Relaxed crystal structures

W2NCl8 (P-1), relaxed in r2SCAN+U+rVV10:
{"group": "P-1", "cell": {"a": 6.237, "b": 6.308, "c": 6.953, "alpha": 89.76, "beta": 98.73, "gamma": 97.11}, "sites": [["W", "2i", 0.0528, 0.904, 0.7678], ["N", "1a", 0, 0, 0], ["Cl", "2i", 0.1128, 0.8036, 0.4129], ["Cl", "2i", 0.2181, 0.6143, 0.8758], ["Cl", "2i", 0.2802, 0.2954, 0.3115], ["Cl", "2i", 0.3791, 0.1144, 0.7767]]}

Rb2W2NCl5 (P4/mmm), relaxed in r2SCAN+U+rVV10:
{"group": "P4/mmm", "cell": {"a": 4.964, "c": 9.281}, "sites": [["W", "2g", 0, 0, 0.2027], ["N", "1a", 0, 0, 0], ["Cl", "1b", 0, 0, 0.5], ["Cl", "4i", 0, 0.5, 0.2473], ["Rb", "1c", 0.5, 0.5, 0], ["Rb", "1d", 0.5, 0.5, 0.5]]}

RbWCl4 (P4/mmm), relaxed in r2SCAN+U+rVV10:
{"group": "P4/mmm", "cell": {"a": 4.861, "c": 8.034}, "sites": [["W", "1a", 0, 0, 0], ["Cl", "2f", 0, 0.5, 0], ["Cl", "2g", 0, 0, 0.3045], ["Rb", "1d", 0.5, 0.5, 0.5]]}

WN2Cl4 (I4/m), relaxed in r2SCAN+U+rVV10:
{"group": "I4/m", "cell": {"a": 7.672, "c": 5.315}, "sites": [["W", "2a", 0, 0, 0], ["N", "4e", 0, 0, 0.3962], ["Cl", "8h", 0.2887, 0.0923, 0]]}

WBrCl2 (C2/c), relaxed in r2SCAN+U+rVV10:
{"group": "C2/c", "cell": {"a": 10.937, "b": 6.11, "c": 6.694, "beta": 121.49}, "sites": [["W", "4c", 0.25, 0.25, 0], ["Br", "4e", 0, 0.5639, 0.25], ["Cl", "8f", 0.3335, 0.4233, 0.7568]]}

Rb2LiWCl6 (P4/mmm), relaxed in r2SCAN+U+rVV10:
{"group": "P4/mmm", "cell": {"a": 4.948, "c": 10.541}, "sites": [["W", "1a", 0, 0, 0], ["Li", "1b", 0, 0, 0.5], ["Cl", "2f", 0, 0.5, 0], ["Cl", "2e", 0, 0.5, 0.5], ["Cl", "2g", 0, 0, 0.23], ["Rb", "2h", 0.5, 0.5, 0.2975]]}

LiWN2Cl4 (I-4), relaxed in r2SCAN+U+rVV10:
{"group": "I-4", "cell": {"a": 7.875, "c": 5.364}, "sites": [["W", "2a", 0, 0, 0], ["Li", "2c", 0, 0.5, 0.25], ["N", "4e", 0, 0, 0.3971], ["Cl", "8g", 0.2867, 0.1078, 0.0085]]}

WBI2Cl4 (Pmma), relaxed in r2SCAN+U+rVV10:
{"group": "Pmma", "cell": {"a": 6.56, "b": 11.666, "c": 6.427}, "sites": [["W", "2a", 0, 0, 0], ["Cl", "2e", 0.25, 0, 0.2875], ["I", "4k", 0.25, 0.1654, 0.8062], ["B", "2f", 0.25, 0.5, 0.3826], ["Cl", "2f", 0.25, 0.5, 0.6549], ["Cl", "4k", 0.25, 0.3706, 0.2486]]}

WSiI2Cl5 (P21/m), relaxed in r2SCAN+U+rVV10:
{"group": "P2_1/m", "cell": {"a": 6.429, "b": 6.631, "c": 13.907, "beta": 101.54}, "sites": [["W", "2a", 0, 0, 0], ["Cl", "2e", 0.288, 0.25, 0.0051], ["I", "2e", 0.8565, 0.25, 0.1361], ["I", "2e", 0.7645, 0.25, 0.8523], ["Si", "2e", 0.6659, 0.25, 0.4061], ["Cl", "2e", 0.3718, 0.25, 0.3207], ["Cl", "2e", 0.6452, 0.25, 0.5495], ["Cl", "4f", 0.8256, 0.0021, 0.3772]]}

WBI2Cl4 (Pmm2), relaxed in r2SCAN+D4:
{"group": "Pmm2", "cell": {"a": 6.253, "b": 12.007, "c": 6.528}, "sites": [["W", "2e", 0.2194, 0, 0], ["B", "1b", 0, 0.5, 0.3602], ["B", "1d", 0.5, 0.5, 0.642], ["I", "2g", 0, 0.1665, 0.7967], ["I", "2h", 0.5, 0.1555, 0.1862], ["Cl", "1a", 0, 0, 0.3046], ["Cl", "1b", 0, 0.5, 0.6288], ["Cl", "1c", 0.5, 0, 0.7318], ["Cl", "1d", 0.5, 0.5, 0.3735], ["Cl", "2g", 0, 0.3744, 0.2282], ["Cl", "2h", 0.5, 0.3744, 0.7741]]}
